Relaxed structures: Pt(111) on Nb2O5(111) (B-type pentoxide structure)

The metal film is strained to fit the substrate, and the learned potential PET-MAD placed it. DFT then relaxed the substrate's upper half and the film's two nearest planes, with the rest of the film rigid.

The substrate's slab alone (24 Nb and 60 O atoms), relaxed in r2SCAN+rVV10:
84
Lattice="6.4494 7.3714 0 -7.2213 7.3714 0 0 0 29.2019" pbc="T T F"
O -4.645 8.405 5.5
O 2.191 8.405 5.5
O -6.838 7.089 5.931
O -0.003 7.089 5.931
O -4.43 4.895 5.97
O 2.406 4.895 5.97
O 0.567 2.934 6.225
O 0.181 10.305 6.225
O -2.388 2.813 6.386
Nb -4.763 10.003 6.434
Nb 2.073 10.003 6.434
O -2.774 10.184 6.386
Nb -4.729 6.618 6.453
Nb 2.106 6.618 6.453
O -2.923 7.046 7.075
O 3.912 7.046 7.075
O -1.076 5.018 7.196
O -1.462 12.39 7.196
Nb -0.902 3.211 7.415
Nb -1.027 6.946 7.417
Nb 5.808 6.946 7.417
Nb -1.288 10.582 7.415
O -5.725 6.429 7.998
O 1.11 6.429 7.998
O -4.891 9.398 8.12
O 1.944 9.398 8.12
O -0.257 1.318 8.31
O -0.643 8.69 8.31
O 0.539 3.811 9.027
O 0.153 11.182 9.027
O -2.051 3.158 9.089
O -2.437 10.53 9.089
O -1.093 6.174 9.511
O -1.479 13.545 9.511
O -3.977 5.498 9.834
Nb 0.945 5.501 9.843
O 2.858 5.498 9.834
Nb 0.559 12.872 9.843
Nb 1.108 1.869 9.9
Nb 0.722 9.241 9.9
O -5.772 7.511 10.266
O 1.063 7.511 10.266
O -2.896 8.11 10.394
O 3.94 8.11 10.394
Nb -2.369 2.767 10.797
Nb -2.527 6.381 10.761
Nb 4.309 6.381 10.761
O -4.681 10.111 10.818
Nb -2.755 10.138 10.797
O 2.154 10.111 10.818
O -0.382 2.144 11.059
O -0.768 9.516 11.059
O 0.552 5.083 11.577
O 0.166 12.454 11.577
O -2.011 4.436 11.659
O -2.396 11.807 11.659
O -1.253 6.906 12.324
O 5.582 6.906 12.324
O -3.847 6.208 12.494
O 2.989 6.207 12.494
O -2.837 9.208 12.813
O 3.998 9.207 12.812
O -5.721 8.688 13.063
O 1.115 8.685 13.064
Nb -0.462 1.261 13.24
Nb -0.848 8.632 13.24
Nb -0.575 5.026 13.27
Nb -0.961 12.397 13.27
O -0.383 3.247 13.585
O -0.767 10.618 13.585
Nb -4.252 9.175 14.023
Nb 2.584 9.175 14.023
Nb -3.965 5.743 14.194
Nb 2.871 5.743 14.194
O 0.882 5.632 14.262
O 0.496 13.004 14.263
O -2.106 5.362 14.413
O -2.492 12.733 14.412
O 2.745 3.559 14.537
O 2.358 10.93 14.532
O -0.685 0.815 14.876
O -1.071 8.185 14.876
O -4.008 7.534 15.001
O 2.828 7.532 15.003

The substrate's slab alone (24 Nb and 60 O atoms), relaxed in r2SCAN+rVV10:
84
Lattice="6.4494 7.3714 0 -7.2213 7.3714 0 0 0 29.2019" pbc="T T F"
O -4.645 8.405 5.5
O 2.191 8.405 5.5
O -6.838 7.089 5.931
O -0.003 7.089 5.931
O -4.43 4.895 5.97
O 2.406 4.895 5.97
O 0.567 2.934 6.225
O 0.181 10.305 6.225
O -2.388 2.813 6.386
Nb -4.763 10.003 6.434
Nb 2.073 10.003 6.434
O -2.774 10.184 6.386
Nb -4.729 6.618 6.453
Nb 2.106 6.618 6.453
O -2.923 7.046 7.075
O 3.912 7.046 7.075
O -1.076 5.018 7.196
O -1.462 12.39 7.196
Nb -0.902 3.211 7.415
Nb -1.027 6.946 7.417
Nb 5.808 6.946 7.417
Nb -1.288 10.582 7.415
O -5.725 6.429 7.998
O 1.11 6.429 7.998
O -4.891 9.398 8.12
O 1.944 9.398 8.12
O -0.257 1.318 8.31
O -0.643 8.69 8.31
O 0.539 3.811 9.027
O 0.153 11.182 9.027
O -2.051 3.158 9.089
O -2.437 10.53 9.089
O -1.093 6.174 9.511
O -1.479 13.545 9.511
O -3.977 5.498 9.834
Nb 0.945 5.501 9.843
O 2.858 5.498 9.834
Nb 0.559 12.872 9.843
Nb 1.108 1.869 9.9
Nb 0.722 9.241 9.9
O -5.772 7.511 10.266
O 1.063 7.511 10.266
O -2.896 8.11 10.394
O 3.94 8.11 10.394
Nb -2.402 2.79 10.805
Nb -2.534 6.391 10.778
Nb 4.301 6.391 10.778
O -4.713 10.134 10.799
O 2.122 10.134 10.799
Nb -2.788 10.161 10.805
O -0.368 2.093 11.146
O -0.754 9.465 11.146
O -1.991 4.451 11.64
O 0.597 5.1 11.578
O -2.377 11.823 11.64
O 0.211 12.471 11.578
O -1.188 6.942 12.351
O 5.647 6.942 12.351
O -3.778 6.23 12.551
O 3.058 6.23 12.551
O -2.957 9.215 12.651
O 3.878 9.215 12.651
Nb -0.422 1.336 13.232
Nb -0.808 8.707 13.232
Nb -0.529 5.068 13.257
Nb -0.915 12.44 13.257
O -0.369 3.256 13.471
O -0.755 10.628 13.471
O -5.753 8.597 13.579
O 1.082 8.597 13.579
Nb -3.896 5.636 14.238
Nb 2.94 5.636 14.238
Nb -3.942 9.023 14.197
Nb 2.893 9.023 14.197
O 0.944 5.466 14.293
O 0.558 12.837 14.293
O -2.006 5.341 14.443
O -2.392 12.713 14.443
O -1.834 8.555 14.714
O 5.001 8.555 14.714
O -4.239 10.749 14.685
O 2.596 10.749 14.685
O -4.021 7.244 15.16
O 2.814 7.244 15.16

The strained film alone (60 Pt atoms), relaxed in r2SCAN+rVV10:
60
Lattice="6.4494 7.3714 0 -7.2213 7.3714 0 0 0 29.2019" pbc="T T F"
Pt 0.394 0.771 17.283
Pt -1.102 3.228 17.283
Pt 1.632 3.228 17.283
Pt -5.332 5.685 17.283
Pt -2.598 5.685 17.283
Pt 0.136 5.685 17.283
Pt 2.871 5.685 17.283
Pt -4.093 8.142 17.283
Pt -1.359 8.142 17.283
Pt 1.375 8.142 17.283
Pt 4.109 8.142 17.283
Pt -2.855 10.599 17.283
Pt -0.121 10.599 17.283
Pt 2.613 10.599 17.283
Pt -1.617 13.056 17.283
Pt -0.964 1.633 19.54
Pt -2.46 4.09 19.54
Pt 0.274 4.09 19.54
Pt 3.008 4.09 19.54
Pt -3.956 6.548 19.54
Pt -1.222 6.548 19.54
Pt 1.512 6.548 19.54
Pt 4.247 6.548 19.54
Pt -5.452 9.005 19.54
Pt -2.717 9.005 19.54
Pt 0.017 9.005 19.54
Pt 2.751 9.005 19.54
Pt -1.479 11.462 19.54
Pt 1.255 11.462 19.54
Pt -0.241 13.919 19.54
Pt -2.337 2.478 21.765
Pt 0.398 2.478 21.765
Pt -3.832 4.935 21.765
Pt -1.098 4.935 21.765
Pt 1.636 4.935 21.765
Pt -5.328 7.392 21.765
Pt -2.594 7.392 21.765
Pt 0.14 7.392 21.765
Pt 2.874 7.392 21.765
Pt 5.609 7.392 21.765
Pt -4.09 9.849 21.765
Pt -1.356 9.849 21.765
Pt 1.379 9.849 21.765
Pt -2.851 12.306 21.765
Pt -0.117 12.306 21.765
Pt 0.483 0.84 24.032
Pt -1.012 3.297 24.032
Pt 1.722 3.297 24.032
Pt -5.242 5.754 24.032
Pt -2.508 5.754 24.032
Pt 0.226 5.754 24.032
Pt 2.96 5.754 24.032
Pt -4.004 8.211 24.032
Pt -1.27 8.211 24.032
Pt 1.464 8.211 24.032
Pt 4.199 8.211 24.032
Pt -2.765 10.668 24.032
Pt -0.031 10.668 24.032
Pt 2.703 10.668 24.032
Pt -1.527 13.125 24.032
